Relaxed point defects in LaBr3 (P63/m)

Each is one defect in a periodic cell, named by the atoms that it adds and removes. Nearby atoms may have rearranged, and its site needn't be the most stable one. Unless it was free, the lattice is the bulk crystal's, which may come from another functional.

One interstitial H atom (Br36HLa12, charge +1), loosely relaxed in r2SCAN+rVV10:
49
Lattice="7.9594 0 -9.0249 -3.9797 6.893 -9.0249 3.9797 6.893 9.0249" pbc="T T T"
Br 1.323 7.485 -12.449
Br 5.898 8.946 -12.4
Br 4.904 4.187 -12.308
Br 7.165 2.566 -10.209
Br -1.224 6.302 -10.203
Br 6.743 6.3 -10.172
Br 2.119 4.837 -10.146
Br 3.184 9.502 -10.148
Br 6.109 11.733 -10.145
Br 4.857 4.214 -7.968
La 0.006 4.597 -7.904
Br 1.219 7.496 -7.903
Br 5.894 8.944 -7.888
La 4.005 11.467 -7.891
La 7.935 4.745 -7.84
La 4.016 2.295 -5.668
Br 7.141 2.668 -5.675
Br 2.166 4.872 -5.691
Br -1.251 6.342 -5.621
Br 6.69 6.325 -5.615
La 0.109 9.182 -5.563
La 7.995 9.219 -5.622
Br 3.18 9.514 -5.644
Br 6.142 11.734 -5.628
Br 1.913 2.072 -3.413
Br 4.844 4.251 -3.406
La 7.981 4.572 -3.369
La 0.107 4.657 -3.442
Br 1.358 7.488 -3.354
Br 9.221 7.455 -3.377
Br 5.84 8.928 -3.398
Br 0.865 11.157 -3.383
La 4.016 11.492 -3.397
La 4.07 2.288 -1.194
Br 2.112 4.796 -1.086
Br 6.659 6.253 -1.109
La 7.836 9.119 -1.12
La 0.034 9.214 -1.107
Br 3.156 9.551 -1.122
H 0.44 2.034 -0.191
Br 1.719 1.913 0.996
Br 4.802 4.18 1.14
Br 9.245 7.479 1.101
Br 0.872 11.181 1.132
Br 1.317 7.511 1.158
Br 5.827 8.922 1.158
Br 2.126 4.772 3.35
Br 6.722 6.284 3.368
Br 3.161 9.571 3.409

One interstitial H atom (Br36HLa12, charge -1), relaxed in r2SCAN+rVV10:
49
Lattice="7.9594 0 -9.0249 -3.9797 6.893 -9.0249 3.9797 6.893 9.0249" pbc="T T T"
Br 4.815 4.25 -12.409
Br 1.275 7.495 -12.415
Br 5.819 8.96 -12.132
Br 7.076 2.66 -10.196
Br 2.117 4.837 -10.168
Br -1.232 6.269 -10.187
Br 6.714 6.276 -10.124
Br 3.117 9.566 -10.103
Br 6.095 11.796 -10.104
Br 4.82 4.261 -7.906
La 0.009 4.605 -7.894
La 7.974 4.573 -7.901
Br 1.242 7.469 -7.897
Br 5.879 8.962 -7.911
La 3.964 11.486 -7.862
La 7.968 9.2 -5.65
La 3.992 2.316 -5.637
Br 7.079 2.662 -5.634
Br 2.122 4.849 -5.641
Br -1.302 6.212 -5.642
Br 6.695 6.315 -5.644
H -2.246 8.859 -5.641
La -0.278 9.133 -5.646
Br 3.208 9.569 -5.645
Br 6.12 11.762 -5.645
Br 1.881 2.077 -3.379
Br 4.839 4.279 -3.385
La 0.006 4.621 -3.39
La 7.982 4.58 -3.362
Br 1.241 7.487 -3.405
Br 9.215 7.488 -3.387
Br 5.869 8.947 -3.389
Br 0.842 11.134 -3.388
La 3.967 11.468 -3.411
Br 2.12 4.893 -1.155
La 4.003 2.326 -1.13
Br 6.692 6.313 -1.12
La 0.034 9.211 -1.134
La 7.953 9.199 -1.134
Br 3.167 9.525 -1.13
Br 1.829 2.052 0.847
Br 4.811 4.259 1.143
Br 1.272 7.49 1.132
Br 9.214 7.509 1.137
Br 5.857 8.96 1.132
Br 0.864 11.139 1.116
Br 2.075 4.881 3.392
Br 6.69 6.325 3.393
Br 3.15 9.514 3.388
